Relaxed structures from a DFT study of these cases:
- a 2-atom W cluster on Ti(0001)
- a single W adatom on Ti(0001)
- a 3-atom W cluster on Ti(0001)
- a 4-atom W cluster on Ti(0001)
- a 5-atom W cluster on Ti(0001)
- a 6-atom W cluster on Ti(0001)

They can include metastable forms and reference structures, such as a clean host or a free molecule. Learned potentials proposed many of the starting structures, and made any amorphous part.

A slab (Ti64W, net moment 12.5 μB), relaxed in PBEsol with the first 32 atoms held:
65
Lattice="11.6044 0 0 5.8022 10.0497 0 0 0 25.1666" pbc="T T F"
Ti 0 0 1.982
Ti 2.901 0 1.982
Ti 5.802 0 1.982
Ti 8.703 0 1.982
Ti 1.45 2.512 1.982
Ti 4.352 2.512 1.982
Ti 7.253 2.512 1.982
Ti 10.154 2.512 1.982
Ti 2.901 5.025 1.982
Ti 5.802 5.025 1.982
Ti 8.703 5.025 1.982
Ti 11.604 5.025 1.982
Ti 4.352 7.537 1.982
Ti 7.253 7.537 1.982
Ti 10.154 7.537 1.982
Ti 13.055 7.537 1.982
Ti 2.901 1.675 4.273
Ti 5.802 1.675 4.273
Ti 8.703 1.675 4.273
Ti 11.604 1.675 4.273
Ti 4.352 4.187 4.273
Ti 7.253 4.187 4.273
Ti 10.154 4.187 4.273
Ti 13.055 4.187 4.273
Ti 5.802 6.7 4.273
Ti 8.703 6.7 4.273
Ti 11.604 6.7 4.273
Ti 14.506 6.7 4.273
Ti 7.253 9.212 4.273
Ti 10.154 9.212 4.273
Ti 13.055 9.212 4.273
Ti 15.956 9.212 4.273
Ti 2.902 0.042 6.493
Ti 5.936 0.074 6.636
Ti 11.467 0.076 6.635
Ti 7.175 2.589 6.641
Ti 10.231 2.589 6.64
Ti 7.233 7.474 6.551
Ti 10.176 7.475 6.554
Ti 14.504 9.952 6.621
Ti 1.495 2.42 6.726
Ti 4.304 2.422 6.725
Ti 2.902 5.007 6.667
Ti 8.703 4.971 6.689
Ti 5.801 5.081 6.692
Ti 11.607 5.081 6.692
Ti 4.436 7.562 6.714
Ti 12.973 7.562 6.713
Ti 7.192 9.245 8.566
Ti 10.205 9.242 8.572
Ti 8.703 1.67 8.661
Ti 4.375 4.159 8.79
Ti 13.034 4.158 8.79
Ti 14.505 6.707 8.773
Ti 8.701 6.812 8.778
Ti 5.845 1.731 8.896
Ti 11.559 1.733 8.9
Ti 7.21 4.192 8.866
Ti 10.198 4.191 8.865
Ti 5.903 6.759 8.922
Ti 11.507 6.756 8.921
Ti 13.13 9.213 8.902
Ti 15.875 9.214 8.903
Ti 2.899 1.43 8.986
W 8.689 8.766 10.345

A slab (Ti64W, net moment 12.4 μB), relaxed in PBEsol with the first 32 atoms held:
65
Lattice="11.6044 0 0 5.8022 10.0497 0 0 0 25.1666" pbc="T T F"
Ti 0 0 1.982
Ti 2.901 0 1.982
Ti 5.802 0 1.982
Ti 8.703 0 1.982
Ti 1.45 2.512 1.982
Ti 4.352 2.512 1.982
Ti 7.253 2.512 1.982
Ti 10.154 2.512 1.982
Ti 2.901 5.025 1.982
Ti 5.802 5.025 1.982
Ti 8.703 5.025 1.982
Ti 11.604 5.025 1.982
Ti 4.352 7.537 1.982
Ti 7.253 7.537 1.982
Ti 10.154 7.537 1.982
Ti 13.055 7.537 1.982
Ti 2.901 1.675 4.273
Ti 5.802 1.675 4.273
Ti 8.703 1.675 4.273
Ti 11.604 1.675 4.273
Ti 4.352 4.187 4.273
Ti 7.253 4.187 4.273
Ti 10.154 4.187 4.273
Ti 13.055 4.187 4.273
Ti 5.802 6.7 4.273
Ti 8.703 6.7 4.273
Ti 11.604 6.7 4.273
Ti 14.506 6.7 4.273
Ti 7.253 9.212 4.273
Ti 10.154 9.212 4.273
Ti 13.055 9.212 4.273
Ti 15.956 9.212 4.273
Ti 7.238 2.449 6.536
Ti 8.718 5.061 6.498
Ti 10.188 2.458 6.561
Ti 2.891 4.921 6.624
Ti 5.657 5.102 6.632
Ti 11.724 5.088 6.648
Ti 4.428 7.609 6.637
Ti 12.968 7.608 6.647
Ti 5.809 0.063 6.7
Ti 11.598 0.051 6.692
Ti 4.446 2.532 6.718
Ti 12.981 2.52 6.704
Ti 7.29 7.435 6.728
Ti 10.103 7.451 6.726
Ti 8.707 10.029 6.669
Ti 14.507 9.979 6.684
Ti 7.172 4.226 8.547
Ti 10.169 4.201 8.614
Ti 14.502 6.692 8.661
Ti 2.904 1.681 8.772
Ti 8.694 1.767 8.752
Ti 7.234 9.181 8.788
Ti 10.185 9.184 8.789
Ti 11.521 1.717 8.915
Ti 5.933 1.757 8.938
Ti 4.263 4.189 8.906
Ti 13.117 4.171 8.894
Ti 11.631 6.746 8.895
Ti 5.748 6.757 8.908
Ti 13.012 9.211 8.876
Ti 16 9.201 8.87
Ti 8.691 6.453 8.984
W 8.579 3.678 10.347

A slab (Ti64W, net moment 6 μB), relaxed in r2SCAN+rVV10 with the first 32 atoms held:
65
Lattice="11.712 0 0 5.856 10.1429 0 0 0 25.4" pbc="T T F"
Ti 0 0 2
Ti 2.928 0 2
Ti 5.856 0 2
Ti 8.784 0 2
Ti 1.464 2.535 2
Ti 4.392 2.535 2
Ti 7.32 2.535 2
Ti 10.248 2.535 2
Ti 2.928 5.072 2
Ti 5.856 5.072 2
Ti 8.784 5.072 2
Ti 11.712 5.072 2
Ti 4.392 7.607 2
Ti 7.32 7.607 2
Ti 10.248 7.607 2
Ti 13.176 7.607 2
Ti 2.928 1.691 4.313
Ti 5.856 1.691 4.313
Ti 8.784 1.691 4.313
Ti 11.712 1.691 4.313
Ti 4.392 4.226 4.313
Ti 7.32 4.226 4.313
Ti 10.248 4.226 4.313
Ti 13.176 4.226 4.313
Ti 5.856 6.762 4.313
Ti 8.784 6.762 4.313
Ti 11.712 6.762 4.313
Ti 14.64 6.762 4.313
Ti 7.32 9.297 4.313
Ti 10.248 9.297 4.313
Ti 13.176 9.297 4.313
Ti 16.104 9.297 4.313
Ti 2.927 0.033 6.586
Ti 5.951 0.038 6.733
Ti 11.615 0.039 6.733
Ti 7.331 7.526 6.692
Ti 10.235 7.525 6.692
Ti 1.488 2.469 6.828
Ti 4.366 2.468 6.828
Ti 7.304 2.565 6.781
Ti 10.261 2.565 6.781
Ti 2.928 5.041 6.759
Ti 5.815 5.052 6.801
Ti 8.784 5.089 6.812
Ti 11.753 5.051 6.801
Ti 4.436 7.628 6.8
Ti 13.131 7.627 6.8
Ti 14.639 10.099 6.795
Ti 7.29 9.306 8.718
Ti 10.274 9.305 8.718
Ti 8.783 1.698 8.925
Ti 14.639 6.734 8.93
Ti 5.867 1.69 9.029
Ti 11.7 1.691 9.029
Ti 4.36 4.18 8.989
Ti 13.208 4.18 8.989
Ti 7.315 4.26 8.995
Ti 10.253 4.261 8.995
Ti 5.907 6.795 9.017
Ti 11.66 6.794 9.017
Ti 8.783 6.909 9.044
Ti 13.185 9.284 9.037
Ti 16.093 9.284 9.038
Ti 2.927 1.466 9.075
W 8.781 9.127 10.604

A slab (Ti64W, net moment 6.4 μB), relaxed in RPBE with the first 32 atoms held:
65
Lattice="11.8676 0 0 5.9338 10.2777 0 0 0 25.7376" pbc="T T F"
Ti 0 0 2.027
Ti 2.967 0 2.027
Ti 5.934 0 2.027
Ti 8.9 0 2.027
Ti 1.483 2.569 2.027
Ti 4.451 2.569 2.027
Ti 7.418 2.569 2.027
Ti 10.384 2.569 2.027
Ti 2.967 5.139 2.027
Ti 5.934 5.139 2.027
Ti 8.9 5.139 2.027
Ti 11.867 5.139 2.027
Ti 4.451 7.708 2.027
Ti 7.418 7.708 2.027
Ti 10.384 7.708 2.027
Ti 13.351 7.708 2.027
Ti 2.967 1.713 4.37
Ti 5.934 1.713 4.37
Ti 8.9 1.713 4.37
Ti 11.867 1.713 4.37
Ti 4.451 4.282 4.37
Ti 7.418 4.282 4.37
Ti 10.384 4.282 4.37
Ti 13.351 4.282 4.37
Ti 5.934 6.852 4.37
Ti 8.9 6.852 4.37
Ti 11.867 6.852 4.37
Ti 14.835 6.852 4.37
Ti 7.418 9.421 4.37
Ti 10.384 9.421 4.37
Ti 13.351 9.421 4.37
Ti 16.318 9.421 4.37
Ti 2.966 0.038 6.644
Ti 7.411 7.626 6.737
Ti 10.389 7.627 6.737
Ti 6.044 0.06 6.782
Ti 11.754 0.058 6.782
Ti 7.378 2.613 6.83
Ti 10.422 2.612 6.83
Ti 2.966 5.113 6.817
Ti 5.905 5.158 6.849
Ti 11.895 5.157 6.849
Ti 14.833 10.227 6.817
Ti 1.518 2.487 6.885
Ti 4.414 2.488 6.885
Ti 8.901 5.143 6.858
Ti 4.513 7.742 6.861
Ti 13.287 7.743 6.86
Ti 7.369 9.45 8.791
Ti 10.431 9.45 8.792
Ti 8.9 1.722 8.967
Ti 4.431 4.251 9.029
Ti 13.369 4.25 9.029
Ti 14.834 6.836 8.993
Ti 5.963 1.736 9.093
Ti 11.837 1.735 9.092
Ti 7.402 4.312 9.051
Ti 10.399 4.311 9.051
Ti 5.987 6.889 9.094
Ti 11.814 6.888 9.094
Ti 8.9 7.017 9.098
Ti 13.391 9.428 9.092
Ti 16.276 9.428 9.093
Ti 2.966 1.477 9.178
W 8.898 9.162 10.641

A slab (Ti64W2, net moment 11.9 μB), relaxed in PBEsol with the first 32 atoms held:
66
Lattice="11.6044 0 0 5.8022 10.0497 0 0 0 25.1666" pbc="T T F"
Ti 0 0 1.982
Ti 2.901 0 1.982
Ti 5.802 0 1.982
Ti 8.703 0 1.982
Ti 1.45 2.512 1.982
Ti 4.352 2.512 1.982
Ti 7.253 2.512 1.982
Ti 10.154 2.512 1.982
Ti 2.901 5.025 1.982
Ti 5.802 5.025 1.982
Ti 8.703 5.025 1.982
Ti 11.604 5.025 1.982
Ti 4.352 7.537 1.982
Ti 7.253 7.537 1.982
Ti 10.154 7.537 1.982
Ti 13.055 7.537 1.982
Ti 2.901 1.675 4.273
Ti 5.802 1.675 4.273
Ti 8.703 1.675 4.273
Ti 11.604 1.675 4.273
Ti 4.352 4.187 4.273
Ti 7.253 4.187 4.273
Ti 10.154 4.187 4.273
Ti 13.055 4.187 4.273
Ti 5.802 6.7 4.273
Ti 8.703 6.7 4.273
Ti 11.604 6.7 4.273
Ti 14.506 6.7 4.273
Ti 7.253 9.212 4.273
Ti 10.154 9.212 4.273
Ti 13.055 9.212 4.273
Ti 15.956 9.212 4.273
Ti 4.546 7.649 6.447
Ti 2.875 4.86 6.482
Ti 12.897 7.592 6.48
Ti 7.276 2.526 6.624
Ti 13.005 2.463 6.64
Ti 11.635 5.042 6.606
Ti 10.089 7.512 6.638
Ti 3.058 0.089 6.655
Ti 11.622 0.078 6.672
Ti 10.172 2.458 6.726
Ti 5.658 5.077 6.7
Ti 8.665 5.067 6.725
Ti 7.332 7.517 6.671
Ti 14.481 9.894 6.697
Ti 4.39 2.639 6.774
Ti 11.737 10.017 6.766
Ti 14.568 6.739 8.276
Ti 8.599 1.573 8.785
Ti 2.905 1.739 8.835
Ti 5.828 1.682 8.786
Ti 7.115 4.143 8.787
Ti 10.161 4.193 8.799
Ti 13.09 4.222 8.772
Ti 11.653 6.712 8.775
Ti 5.847 6.778 8.825
Ti 10.221 9.183 8.832
Ti 16.045 9.212 8.825
Ti 7.397 9.296 8.766
Ti 11.643 1.709 8.932
Ti 8.754 6.718 8.93
Ti 4.194 4.579 9.238
Ti 13.304 8.881 9.238
W 13.516 6.124 10.47
W 15.583 7.312 10.545

A slab (Ti64W2, net moment 12.7 μB), relaxed in PBEsol with the first 32 atoms held:
66
Lattice="11.6044 0 0 5.8022 10.0497 0 0 0 25.1666" pbc="T T F"
Ti 0 0 1.982
Ti 2.901 0 1.982
Ti 5.802 0 1.982
Ti 8.703 0 1.982
Ti 1.45 2.512 1.982
Ti 4.352 2.512 1.982
Ti 7.253 2.512 1.982
Ti 10.154 2.512 1.982
Ti 2.901 5.025 1.982
Ti 5.802 5.025 1.982
Ti 8.703 5.025 1.982
Ti 11.604 5.025 1.982
Ti 4.352 7.537 1.982
Ti 7.253 7.537 1.982
Ti 10.154 7.537 1.982
Ti 13.055 7.537 1.982
Ti 2.901 1.675 4.273
Ti 5.802 1.675 4.273
Ti 8.703 1.675 4.273
Ti 11.604 1.675 4.273
Ti 4.352 4.187 4.273
Ti 7.253 4.187 4.273
Ti 10.154 4.187 4.273
Ti 13.055 4.187 4.273
Ti 5.802 6.7 4.273
Ti 8.703 6.7 4.273
Ti 11.604 6.7 4.273
Ti 14.506 6.7 4.273
Ti 7.253 9.212 4.273
Ti 10.154 9.212 4.273
Ti 13.055 9.212 4.273
Ti 15.956 9.212 4.273
Ti 7.309 2.382 6.469
Ti 5.726 5.106 6.502
Ti 8.827 5.135 6.525
Ti 4.356 2.629 6.62
Ti 7.256 7.527 6.649
Ti 13.076 7.465 6.633
Ti 11.55 9.908 6.617
Ti 2.974 0.076 6.729
Ti 8.732 0.069 6.719
Ti 1.479 2.494 6.682
Ti 11.603 4.931 6.678
Ti 2.95 5.049 6.748
Ti 10.078 7.596 6.655
Ti 15.882 7.613 6.681
Ti 5.796 10.022 6.681
Ti 10.026 2.546 6.771
Ti 7.284 4.033 8.419
Ti 5.795 1.585 8.594
Ti 11.555 6.685 8.739
Ti 11.59 1.694 8.788
Ti 13.052 4.165 8.835
Ti 5.752 6.661 8.77
Ti 13.085 9.143 8.798
Ti 7.274 9.215 8.81
Ti 3 1.771 8.896
Ti 10.042 4.236 8.905
Ti 8.615 6.617 8.863
Ti 14.463 6.729 8.9
Ti 10.103 9.139 8.921
Ti 15.937 9.287 8.893
Ti 4.542 4.198 9.046
Ti 8.504 1.682 9.078
W 6.898 5.139 10.502
W 6.122 2.869 10.57

A slab (Ti64W2, net moment 6.5 μB), relaxed in r2SCAN+rVV10 with the first 32 atoms held:
66
Lattice="11.712 0 0 5.856 10.1429 0 0 0 25.4" pbc="T T F"
Ti 0 0 2
Ti 2.928 0 2
Ti 5.856 0 2
Ti 8.784 0 2
Ti 1.464 2.535 2
Ti 4.392 2.535 2
Ti 7.32 2.535 2
Ti 10.248 2.535 2
Ti 2.928 5.072 2
Ti 5.856 5.072 2
Ti 8.784 5.072 2
Ti 11.712 5.072 2
Ti 4.392 7.607 2
Ti 7.32 7.607 2
Ti 10.248 7.607 2
Ti 13.176 7.607 2
Ti 2.928 1.691 4.313
Ti 5.856 1.691 4.313
Ti 8.784 1.691 4.313
Ti 11.712 1.691 4.313
Ti 4.392 4.226 4.313
Ti 7.32 4.226 4.313
Ti 10.248 4.226 4.313
Ti 13.176 4.226 4.313
Ti 5.856 6.762 4.313
Ti 8.784 6.762 4.313
Ti 11.712 6.762 4.313
Ti 14.64 6.762 4.313
Ti 7.32 9.297 4.313
Ti 10.248 9.297 4.313
Ti 13.176 9.297 4.313
Ti 16.104 9.297 4.313
Ti 4.537 7.691 6.542
Ti 2.907 4.913 6.593
Ti 13.027 7.668 6.593
Ti 11.745 5.091 6.714
Ti 3.003 0.043 6.796
Ti 11.723 0.034 6.777
Ti 10.249 2.482 6.793
Ti 13.121 2.505 6.763
Ti 7.356 2.556 6.754
Ti 5.727 5.092 6.834
Ti 8.737 5.099 6.794
Ti 7.356 7.601 6.778
Ti 10.195 7.575 6.763
Ti 14.594 10.02 6.834
Ti 4.432 2.613 6.858
Ti 11.799 10.139 6.853
Ti 14.687 6.791 8.44
Ti 10.244 4.224 8.927
Ti 13.196 4.27 8.925
Ti 11.759 6.757 8.926
Ti 8.752 1.619 8.972
Ti 5.913 1.718 8.989
Ti 11.712 1.704 9.031
Ti 2.938 1.773 8.986
Ti 7.241 4.232 8.971
Ti 5.863 6.844 8.955
Ti 8.796 6.754 9.031
Ti 7.405 9.348 8.95
Ti 10.326 9.266 8.986
Ti 16.179 9.263 8.955
Ti 4.217 4.547 9.3
Ti 13.362 8.988 9.301
W 13.655 6.194 10.65
W 15.695 7.369 10.715

A slab (Ti64W2, net moment 8 μB), relaxed in RPBE with the first 32 atoms held:
66
Lattice="11.8676 0 0 5.9338 10.2777 0 0 0 25.7376" pbc="T T F"
Ti 0 0 2.027
Ti 2.967 0 2.027
Ti 5.934 0 2.027
Ti 8.9 0 2.027
Ti 1.483 2.569 2.027
Ti 4.451 2.569 2.027
Ti 7.418 2.569 2.027
Ti 10.384 2.569 2.027
Ti 2.967 5.139 2.027
Ti 5.934 5.139 2.027
Ti 8.9 5.139 2.027
Ti 11.867 5.139 2.027
Ti 4.451 7.708 2.027
Ti 7.418 7.708 2.027
Ti 10.384 7.708 2.027
Ti 13.351 7.708 2.027
Ti 2.967 1.713 4.37
Ti 5.934 1.713 4.37
Ti 8.9 1.713 4.37
Ti 11.867 1.713 4.37
Ti 4.451 4.282 4.37
Ti 7.418 4.282 4.37
Ti 10.384 4.282 4.37
Ti 13.351 4.282 4.37
Ti 5.934 6.852 4.37
Ti 8.9 6.852 4.37
Ti 11.867 6.852 4.37
Ti 14.835 6.852 4.37
Ti 7.418 9.421 4.37
Ti 10.384 9.421 4.37
Ti 13.351 9.421 4.37
Ti 16.318 9.421 4.37
Ti 4.614 7.804 6.608
Ti 2.952 4.973 6.651
Ti 13.199 7.778 6.654
Ti 3.054 0.049 6.846
Ti 11.879 0.049 6.833
Ti 13.3 2.533 6.806
Ti 7.437 2.582 6.813
Ti 11.907 5.162 6.762
Ti 7.464 7.694 6.834
Ti 10.328 7.68 6.807
Ti 10.395 2.519 6.854
Ti 4.489 2.657 6.936
Ti 5.798 5.171 6.874
Ti 8.862 5.173 6.855
Ti 14.794 10.145 6.871
Ti 11.963 10.268 6.935
Ti 14.879 6.875 8.524
Ti 8.855 1.645 9.021
Ti 7.337 4.277 9.021
Ti 10.385 4.284 8.996
Ti 13.376 4.323 8.991
Ti 11.917 6.849 8.994
Ti 5.936 6.924 9.036
Ti 16.382 9.391 9.032
Ti 7.506 9.473 9.017
Ti 5.983 1.743 9.057
Ti 11.876 1.733 9.102
Ti 2.963 1.78 9.05
Ti 8.921 6.849 9.1
Ti 10.439 9.385 9.05
Ti 4.267 4.623 9.397
Ti 13.551 9.091 9.393
W 13.822 6.258 10.743
W 15.894 7.474 10.812

A slab (Ti64W3, net moment 12.8 μB), relaxed in PBEsol with the first 32 atoms held:
67
Lattice="11.6044 0 0 5.8022 10.0497 0 0 0 25.1666" pbc="T T F"
Ti 0 0 1.982
Ti 2.901 0 1.982
Ti 5.802 0 1.982
Ti 8.703 0 1.982
Ti 1.45 2.512 1.982
Ti 4.352 2.512 1.982
Ti 7.253 2.512 1.982
Ti 10.154 2.512 1.982
Ti 2.901 5.025 1.982
Ti 5.802 5.025 1.982
Ti 8.703 5.025 1.982
Ti 11.604 5.025 1.982
Ti 4.352 7.537 1.982
Ti 7.253 7.537 1.982
Ti 10.154 7.537 1.982
Ti 13.055 7.537 1.982
Ti 2.901 1.675 4.273
Ti 5.802 1.675 4.273
Ti 8.703 1.675 4.273
Ti 11.604 1.675 4.273
Ti 4.352 4.187 4.273
Ti 7.253 4.187 4.273
Ti 10.154 4.187 4.273
Ti 13.055 4.187 4.273
Ti 5.802 6.7 4.273
Ti 8.703 6.7 4.273
Ti 11.604 6.7 4.273
Ti 14.506 6.7 4.273
Ti 7.253 9.212 4.273
Ti 10.154 9.212 4.273
Ti 13.055 9.212 4.273
Ti 15.956 9.212 4.273
Ti 10.101 2.368 6.465
Ti 8.597 5.138 6.464
Ti 11.758 5.061 6.466
Ti 7.355 2.479 6.649
Ti 13.026 2.619 6.643
Ti 5.689 5.021 6.63
Ti 10.087 7.449 6.648
Ti 4.353 7.54 6.622
Ti 13.114 7.631 6.626
Ti 5.855 9.941 6.627
Ti 2.852 0.048 6.73
Ti 4.414 2.522 6.735
Ti 11.591 9.992 6.728
Ti 8.681 0.059 6.777
Ti 2.87 4.962 6.774
Ti 7.334 7.537 6.77
Ti 10.157 4.186 8.376
Ti 11.586 1.647 8.646
Ti 7.248 4.211 8.656
Ti 11.64 6.692 8.659
Ti 5.769 6.706 8.821
Ti 14.537 6.728 8.825
Ti 10.102 9.124 8.843
Ti 15.972 9.172 8.835
Ti 5.91 1.671 8.858
Ti 2.841 1.769 8.856
Ti 4.341 4.164 8.927
Ti 7.28 9.205 8.924
Ti 13.049 9.235 8.919
Ti 8.833 1.86 9.112
Ti 12.831 4.198 9.11
Ti 8.81 6.495 9.109
W 10.997 2.973 10.667
W 8.707 4.076 10.669
W 10.794 5.497 10.675

A slab (Ti64W3, net moment 11.7 μB), relaxed in PBEsol with the first 32 atoms held:
67
Lattice="11.6044 0 0 5.8022 10.0497 0 0 0 25.1666" pbc="T T F"
Ti 0 0 1.982
Ti 2.901 0 1.982
Ti 5.802 0 1.982
Ti 8.703 0 1.982
Ti 1.45 2.512 1.982
Ti 4.352 2.512 1.982
Ti 7.253 2.512 1.982
Ti 10.154 2.512 1.982
Ti 2.901 5.025 1.982
Ti 5.802 5.025 1.982
Ti 8.703 5.025 1.982
Ti 11.604 5.025 1.982
Ti 4.352 7.537 1.982
Ti 7.253 7.537 1.982
Ti 10.154 7.537 1.982
Ti 13.055 7.537 1.982
Ti 2.901 1.675 4.273
Ti 5.802 1.675 4.273
Ti 8.703 1.675 4.273
Ti 11.604 1.675 4.273
Ti 4.352 4.187 4.273
Ti 7.253 4.187 4.273
Ti 10.154 4.187 4.273
Ti 13.055 4.187 4.273
Ti 5.802 6.7 4.273
Ti 8.703 6.7 4.273
Ti 11.604 6.7 4.273
Ti 14.506 6.7 4.273
Ti 7.253 9.212 4.273
Ti 10.154 9.212 4.273
Ti 13.055 9.212 4.273
Ti 15.956 9.212 4.273
Ti 2.828 0.078 6.509
Ti 10.197 7.549 6.478
Ti 7.218 7.557 6.547
Ti 5.903 0.004 6.591
Ti 11.449 0.035 6.628
Ti 8.722 4.992 6.561
Ti 11.655 4.951 6.602
Ti 13.121 7.546 6.639
Ti 1.461 2.472 6.737
Ti 10.124 2.522 6.661
Ti 14.492 5.015 6.739
Ti 4.413 7.522 6.709
Ti 14.47 9.996 6.661
Ti 4.293 2.398 6.754
Ti 7.156 2.6 6.761
Ti 5.885 5.096 6.755
Ti 7.18 9.279 8.645
W 9.967 9.253 8.599
Ti 11.528 6.64 8.743
Ti 8.675 6.781 8.697
Ti 8.637 1.622 8.805
Ti 4.437 4.132 8.805
Ti 10.148 4.239 8.795
Ti 5.757 1.557 8.901
Ti 11.566 1.672 8.87
Ti 13.016 4.142 8.905
Ti 14.522 6.71 8.86
Ti 12.957 9.157 8.873
Ti 15.851 9.19 8.886
Ti 2.831 1.556 9.025
Ti 7.389 4.282 8.959
Ti 5.88 6.805 8.957
W 10.783 8.097 10.628
W 9.694 5.885 10.7
Ti 8.297 8.377 10.764

A slab (Ti64W3, net moment 9.3 μB), relaxed in r2SCAN+rVV10 with the first 32 atoms held:
67
Lattice="11.712 0 0 5.856 10.1429 0 0 0 25.4" pbc="T T F"
Ti 0 0 2
Ti 2.928 0 2
Ti 5.856 0 2
Ti 8.784 0 2
Ti 1.464 2.535 2
Ti 4.392 2.535 2
Ti 7.32 2.535 2
Ti 10.248 2.535 2
Ti 2.928 5.072 2
Ti 5.856 5.072 2
Ti 8.784 5.072 2
Ti 11.712 5.072 2
Ti 4.392 7.607 2
Ti 7.32 7.607 2
Ti 10.248 7.607 2
Ti 13.176 7.607 2
Ti 2.928 1.691 4.313
Ti 5.856 1.691 4.313
Ti 8.784 1.691 4.313
Ti 11.712 1.691 4.313
Ti 4.392 4.226 4.313
Ti 7.32 4.226 4.313
Ti 10.248 4.226 4.313
Ti 13.176 4.226 4.313
Ti 5.856 6.762 4.313
Ti 8.784 6.762 4.313
Ti 11.712 6.762 4.313
Ti 14.64 6.762 4.313
Ti 7.32 9.297 4.313
Ti 10.248 9.297 4.313
Ti 13.176 9.297 4.313
Ti 16.104 9.297 4.313
Ti 10.175 2.428 6.572
Ti 11.842 5.062 6.571
Ti 8.728 5.19 6.571
Ti 5.767 5.069 6.743
Ti 13.217 7.686 6.744
Ti 5.902 10.069 6.744
Ti 2.903 0.033 6.81
Ti 4.432 2.541 6.811
Ti 7.398 2.491 6.755
Ti 13.173 2.627 6.756
Ti 4.391 7.608 6.81
Ti 10.169 7.562 6.754
Ti 11.693 10.106 6.81
Ti 8.785 0.057 6.86
Ti 14.589 5.045 6.857
Ti 7.367 7.577 6.858
Ti 10.248 4.229 8.53
Ti 11.662 1.732 8.766
Ti 7.38 4.247 8.764
Ti 11.698 6.7 8.764
Ti 2.87 1.743 8.997
Ti 5.928 1.712 8.996
Ti 4.342 4.208 9.028
Ti 5.866 6.734 9.011
Ti 14.61 6.767 9.01
Ti 10.228 9.226 8.998
Ti 7.36 9.262 9.029
Ti 13.183 9.347 9.03
Ti 16.122 9.32 9.011
Ti 8.929 1.878 9.257
Ti 12.941 4.262 9.256
Ti 8.873 6.545 9.257
W 11.04 3.005 10.855
W 8.793 4.16 10.853
W 10.917 5.523 10.857

A slab (Ti64W3, net moment 9.3 μB), relaxed in RPBE with the first 32 atoms held:
67
Lattice="11.8676 0 0 5.9338 10.2777 0 0 0 25.7376" pbc="T T F"
Ti 0 0 2.027
Ti 2.967 0 2.027
Ti 5.934 0 2.027
Ti 8.9 0 2.027
Ti 1.483 2.569 2.027
Ti 4.451 2.569 2.027
Ti 7.418 2.569 2.027
Ti 10.384 2.569 2.027
Ti 2.967 5.139 2.027
Ti 5.934 5.139 2.027
Ti 8.9 5.139 2.027
Ti 11.867 5.139 2.027
Ti 4.451 7.708 2.027
Ti 7.418 7.708 2.027
Ti 10.384 7.708 2.027
Ti 13.351 7.708 2.027
Ti 2.967 1.713 4.37
Ti 5.934 1.713 4.37
Ti 8.9 1.713 4.37
Ti 11.867 1.713 4.37
Ti 4.451 4.282 4.37
Ti 7.418 4.282 4.37
Ti 10.384 4.282 4.37
Ti 13.351 4.282 4.37
Ti 5.934 6.852 4.37
Ti 8.9 6.852 4.37
Ti 11.867 6.852 4.37
Ti 14.835 6.852 4.37
Ti 7.418 9.421 4.37
Ti 10.384 9.421 4.37
Ti 13.351 9.421 4.37
Ti 16.318 9.421 4.37
Ti 10.324 2.445 6.629
Ti 12.005 5.15 6.632
Ti 8.822 5.252 6.63
Ti 7.511 2.536 6.814
Ti 13.334 2.666 6.814
Ti 5.836 5.142 6.799
Ti 10.311 7.641 6.818
Ti 4.45 7.708 6.842
Ti 13.401 7.788 6.8
Ti 5.978 10.189 6.798
Ti 2.936 0.03 6.869
Ti 8.895 0.06 6.928
Ti 4.492 2.579 6.869
Ti 14.785 5.103 6.928
Ti 7.474 7.682 6.927
Ti 11.854 10.235 6.869
Ti 10.383 4.28 8.614
Ti 11.825 1.722 8.864
Ti 7.448 4.312 8.865
Ti 11.879 6.808 8.871
Ti 6.007 1.722 9.056
Ti 2.922 1.769 9.056
Ti 4.419 4.259 9.099
Ti 5.918 6.835 9.066
Ti 14.829 6.872 9.067
Ti 7.452 9.403 9.098
Ti 10.355 9.354 9.055
Ti 16.339 9.415 9.067
Ti 13.348 9.457 9.098
Ti 9.034 1.913 9.336
Ti 13.109 4.294 9.337
Ti 9.009 6.633 9.339
W 11.185 3.037 10.952
W 8.911 4.207 10.954
W 11.057 5.584 10.959

A slab (Ti64W4, net moment 12.1 μB), relaxed in PBEsol with the first 32 atoms held:
68
Lattice="11.6044 0 0 5.8022 10.0497 0 0 0 25.1666" pbc="T T F"
Ti 0 0 1.982
Ti 2.901 0 1.982
Ti 5.802 0 1.982
Ti 8.703 0 1.982
Ti 1.45 2.512 1.982
Ti 4.352 2.512 1.982
Ti 7.253 2.512 1.982
Ti 10.154 2.512 1.982
Ti 2.901 5.025 1.982
Ti 5.802 5.025 1.982
Ti 8.703 5.025 1.982
Ti 11.604 5.025 1.982
Ti 4.352 7.537 1.982
Ti 7.253 7.537 1.982
Ti 10.154 7.537 1.982
Ti 13.055 7.537 1.982
Ti 2.901 1.675 4.273
Ti 5.802 1.675 4.273
Ti 8.703 1.675 4.273
Ti 11.604 1.675 4.273
Ti 4.352 4.187 4.273
Ti 7.253 4.187 4.273
Ti 10.154 4.187 4.273
Ti 13.055 4.187 4.273
Ti 5.802 6.7 4.273
Ti 8.703 6.7 4.273
Ti 11.604 6.7 4.273
Ti 14.506 6.7 4.273
Ti 7.253 9.212 4.273
Ti 10.154 9.212 4.273
Ti 13.055 9.212 4.273
Ti 15.956 9.212 4.273
Ti 7.295 2.471 6.497
Ti 5.791 5.081 6.496
Ti 8.756 5.053 6.502
Ti 10.227 2.495 6.592
Ti 4.448 2.567 6.646
Ti 7.274 7.61 6.589
Ti 15.843 7.561 6.623
Ti 14.472 9.944 6.624
Ti 2.905 0.045 6.744
Ti 5.807 0.019 6.711
Ti 1.494 2.497 6.741
Ti 2.921 5.022 6.709
Ti 11.601 5.019 6.657
Ti 10.149 7.539 6.656
Ti 12.959 7.479 6.689
Ti 17.335 10.005 6.751
Ti 8.759 1.551 8.655
Ti 7.2 4.157 8.656
Ti 5.721 6.811 8.65
Ti 10.027 4.088 8.844
Ti 8.553 6.639 8.838
Ti 5.926 1.717 8.922
Ti 11.62 1.658 8.886
Ti 3.08 1.779 8.897
Ti 13.005 4.199 8.858
Ti 4.449 4.274 8.919
Ti 11.45 6.611 8.894
Ti 14.414 6.734 8.883
Ti 13.039 9.116 8.879
Ti 7.243 9.227 8.892
Ti 10.139 9.162 8.86
Ti 15.909 9.184 8.956
W 8.025 2.922 10.724
W 6.54 5.497 10.72
W 5.548 3.208 10.85
W 9.014 5.209 10.796
